Relaxed structures from a DFT study of TiSi2 (Fddd); C54 structure, axes b < a < c, in biaxial tension in (010)

They can include metastable forms, forms that only their symmetry keeps from distorting, and reference structures, such as a clean host or a free molecule. Many lattices were held, and may come from another functional.

The crystal (TiSi2), relaxed in r2SCAN with its biaxial tensile strain held at 0.8% and its other strains free:
{"group": "Fddd", "origin": 2, "cell": {"a": 4.77, "b": 8.3, "c": 8.582}, "sites": [["Si", "16f", 0.125, 0.2872, 0.125], ["Ti", "8b", 0.125, 0.125, 0.625]]}

The crystal (TiSi2), relaxed in r2SCAN with its biaxial tensile strain held at 2% and its other strains free:
{"group": "Fddd", "origin": 2, "cell": {"a": 4.752, "b": 8.399, "c": 8.685}, "sites": [["Si", "16f", 0.125, 0.2863, 0.125], ["Ti", "8b", 0.125, 0.125, 0.625]]}

The crystal (TiSi2), relaxed in r2SCAN with its biaxial tensile strain held at 4% and its other strains free:
{"group": "Fddd", "origin": 2, "cell": {"a": 4.724, "b": 8.564, "c": 8.855}, "sites": [["Si", "16f", 0.125, 0.2844, 0.125], ["Ti", "8b", 0.125, 0.125, 0.625]]}

The crystal (TiSi2), relaxed in r2SCAN with its biaxial tensile strain held at 6% and its other strains free:
{"group": "Fddd", "origin": 2, "cell": {"a": 4.697, "b": 8.728, "c": 9.025}, "sites": [["Si", "16f", 0.125, 0.2816, 0.125], ["Ti", "8b", 0.125, 0.125, 0.625]]}

The crystal (TiSi2), relaxed in r2SCAN with its biaxial tensile strain held at 8% and its other strains free:
{"group": "Fddd", "origin": 2, "cell": {"a": 4.67, "b": 8.893, "c": 9.196}, "sites": [["Si", "16f", 0.125, 0.2771, 0.125], ["Ti", "8b", 0.125, 0.125, 0.625]]}

The crystal (TiSi2), relaxed in r2SCAN with its biaxial tensile strain held at 10% and its other strains free:
{"group": "Fddd", "origin": 2, "cell": {"a": 4.646, "b": 9.058, "c": 9.366}, "sites": [["Si", "16f", 0.125, 0.2704, 0.125], ["Ti", "8b", 0.125, 0.125, 0.625]]}

The crystal (TiSi2), relaxed in r2SCAN with its biaxial tensile strain held at 12% and its other strains free:
{"group": "Fddd", "origin": 2, "cell": {"a": 4.629, "b": 9.223, "c": 9.536}, "sites": [["Si", "16f", 0.125, 0.2652, 0.125], ["Ti", "8b", 0.125, 0.125, 0.625]]}

The crystal (TiSi2), relaxed in r2SCAN with its biaxial tensile strain held at 16% and its other strains free:
{"group": "Fddd", "origin": 2, "cell": {"a": 4.606, "b": 9.552, "c": 9.877}, "sites": [["Si", "16f", 0.125, 0.2569, 0.125], ["Ti", "8b", 0.125, 0.125, 0.625]]}

The crystal (TiSi2), relaxed in r2SCAN with its biaxial tensile strain held at 18% and its other strains free:
{"group": "Fddd", "origin": 2, "cell": {"a": 4.596, "b": 9.717, "c": 10.047}, "sites": [["Si", "16f", 0.125, 0.2539, 0.125], ["Ti", "8b", 0.125, 0.125, 0.625]]}

The crystal (TiSi2), relaxed in r2SCAN with its biaxial tensile strain held at 20% and its other strains free:
{"group": "Fddd", "origin": 2, "cell": {"a": 4.583, "b": 9.881, "c": 10.217}, "sites": [["Si", "16f", 0.125, 0.2515, 0.125], ["Ti", "8b", 0.125, 0.125, 0.625]]}

The crystal (TiSi2), relaxed in r2SCAN with its biaxial tensile strain held at 14% and its other strains free:
{"group": "Fddd", "origin": 2, "cell": {"a": 4.618, "b": 9.387, "c": 9.706}, "sites": [["Si", "16f", 0.125, 0.2607, 0.125], ["Ti", "8b", 0.125, 0.125, 0.625]]}

The crystal (TiSi2), relaxed in PBEsol with its biaxial tensile strain held at 0.8% and its other strains free:
{"group": "Fddd", "origin": 2, "cell": {"a": 4.751, "b": 8.25, "c": 8.567}, "sites": [["Si", "16f", 0.125, 0.2885, 0.125], ["Ti", "8b", 0.125, 0.125, 0.625]]}

The crystal (TiSi2), relaxed in PBEsol with its biaxial tensile strain held at 2% and its other strains free:
{"group": "Fddd", "origin": 2, "cell": {"a": 4.732, "b": 8.349, "c": 8.669}, "sites": [["Si", "16f", 0.125, 0.288, 0.125], ["Ti", "8b", 0.125, 0.125, 0.625]]}

The crystal (TiSi2), relaxed in PBEsol with its biaxial tensile strain held at 4% and its other strains free:
{"group": "Fddd", "origin": 2, "cell": {"a": 4.701, "b": 8.512, "c": 8.839}, "sites": [["Si", "16f", 0.125, 0.2866, 0.125], ["Ti", "8b", 0.125, 0.125, 0.625]]}

The crystal (TiSi2), relaxed in PBEsol with its biaxial tensile strain held at 6% and its other strains free:
{"group": "Fddd", "origin": 2, "cell": {"a": 4.67, "b": 8.676, "c": 9.009}, "sites": [["Si", "16f", 0.125, 0.2847, 0.125], ["Ti", "8b", 0.125, 0.125, 0.625]]}

The crystal (TiSi2), relaxed in PBEsol with its biaxial tensile strain held at 8% and its other strains free:
{"group": "Fddd", "origin": 2, "cell": {"a": 4.64, "b": 8.84, "c": 9.179}, "sites": [["Si", "16f", 0.125, 0.2823, 0.125], ["Ti", "8b", 0.125, 0.125, 0.625]]}

The crystal (TiSi2), relaxed in PBEsol with its biaxial tensile strain held at 10% and its other strains free:
{"group": "Fddd", "origin": 2, "cell": {"a": 4.608, "b": 9.003, "c": 9.349}, "sites": [["Si", "16f", 0.125, 0.2792, 0.125], ["Ti", "8b", 0.125, 0.125, 0.625]]}

The crystal (TiSi2), relaxed in PBEsol with its biaxial tensile strain held at 12% and its other strains free:
{"group": "Fddd", "origin": 2, "cell": {"a": 4.587, "b": 9.167, "c": 9.519}, "sites": [["Si", "16f", 0.125, 0.273, 0.125], ["Ti", "8b", 0.125, 0.125, 0.625]]}

The crystal (TiSi2), relaxed in PBEsol with its biaxial tensile strain held at 18% and its other strains free:
{"group": "Fddd", "origin": 2, "cell": {"a": 4.551, "b": 9.658, "c": 10.029}, "sites": [["Si", "16f", 0.125, 0.2593, 0.125], ["Ti", "8b", 0.125, 0.125, 0.625]]}

The crystal (TiSi2), relaxed in PBEsol with its biaxial tensile strain held at 14% and its other strains free:
{"group": "Fddd", "origin": 2, "cell": {"a": 4.572, "b": 9.331, "c": 9.689}, "sites": [["Si", "16f", 0.125, 0.2679, 0.125], ["Ti", "8b", 0.125, 0.125, 0.625]]}

The crystal (TiSi2), relaxed in PBEsol with its biaxial tensile strain held at 20% and its other strains free:
{"group": "Fddd", "origin": 2, "cell": {"a": 4.539, "b": 9.822, "c": 10.199}, "sites": [["Si", "16f", 0.125, 0.2563, 0.125], ["Ti", "8b", 0.125, 0.125, 0.625]]}

The crystal (TiSi2), relaxed in PBEsol with its biaxial tensile strain held at 16% and its other strains free:
{"group": "Fddd", "origin": 2, "cell": {"a": 4.562, "b": 9.494, "c": 9.859}, "sites": [["Si", "16f", 0.125, 0.2636, 0.125], ["Ti", "8b", 0.125, 0.125, 0.625]]}

The crystal (TiSi2), relaxed in RPBE with its biaxial tensile strain held at 0.8% and its other strains free:
{"group": "Fddd", "origin": 2, "cell": {"a": 4.821, "b": 8.385, "c": 8.67}, "sites": [["Si", "16f", 0.125, 0.2872, 0.125], ["Ti", "8b", 0.125, 0.125, 0.625]]}

The crystal (TiSi2), relaxed in RPBE with its biaxial tensile strain held at 2% and its other strains free:
{"group": "Fddd", "origin": 2, "cell": {"a": 4.801, "b": 8.484, "c": 8.773}, "sites": [["Si", "16f", 0.125, 0.2865, 0.125], ["Ti", "8b", 0.125, 0.125, 0.625]]}

The crystal (TiSi2), relaxed in RPBE with its biaxial tensile strain held at 4% and its other strains free:
{"group": "Fddd", "origin": 2, "cell": {"a": 4.771, "b": 8.651, "c": 8.945}, "sites": [["Si", "16f", 0.125, 0.2848, 0.125], ["Ti", "8b", 0.125, 0.125, 0.625]]}

The crystal (TiSi2), relaxed in RPBE with its biaxial tensile strain held at 6% and its other strains free:
{"group": "Fddd", "origin": 2, "cell": {"a": 4.741, "b": 8.817, "c": 9.117}, "sites": [["Si", "16f", 0.125, 0.2822, 0.125], ["Ti", "8b", 0.125, 0.125, 0.625]]}

The crystal (TiSi2), relaxed in RPBE with its biaxial tensile strain held at 8% and its other strains free:
{"group": "Fddd", "origin": 2, "cell": {"a": 4.712, "b": 8.983, "c": 9.289}, "sites": [["Si", "16f", 0.125, 0.2789, 0.125], ["Ti", "8b", 0.125, 0.125, 0.625]]}

The crystal (TiSi2), relaxed in RPBE with its biaxial tensile strain held at 10% and its other strains free:
{"group": "Fddd", "origin": 2, "cell": {"a": 4.686, "b": 9.15, "c": 9.461}, "sites": [["Si", "16f", 0.125, 0.2726, 0.125], ["Ti", "8b", 0.125, 0.125, 0.625]]}

The crystal (TiSi2), relaxed in RPBE with its biaxial tensile strain held at 12% and its other strains free:
{"group": "Fddd", "origin": 2, "cell": {"a": 4.668, "b": 9.316, "c": 9.633}, "sites": [["Si", "16f", 0.125, 0.2675, 0.125], ["Ti", "8b", 0.125, 0.125, 0.625]]}

The crystal (TiSi2), relaxed in RPBE with its biaxial tensile strain held at 16% and its other strains free:
{"group": "Fddd", "origin": 2, "cell": {"a": 4.646, "b": 9.649, "c": 9.977}, "sites": [["Si", "16f", 0.125, 0.2586, 0.125], ["Ti", "8b", 0.125, 0.125, 0.625]]}

The crystal (TiSi2), relaxed in RPBE with its biaxial tensile strain held at 18% and its other strains free:
{"group": "Fddd", "origin": 2, "cell": {"a": 4.637, "b": 9.815, "c": 10.149}, "sites": [["Si", "16f", 0.125, 0.2553, 0.125], ["Ti", "8b", 0.125, 0.125, 0.625]]}

The crystal (TiSi2), relaxed in RPBE with its biaxial tensile strain held at 14% and its other strains free:
{"group": "Fddd", "origin": 2, "cell": {"a": 4.656, "b": 9.483, "c": 9.805}, "sites": [["Si", "16f", 0.125, 0.2626, 0.125], ["Ti", "8b", 0.125, 0.125, 0.625]]}
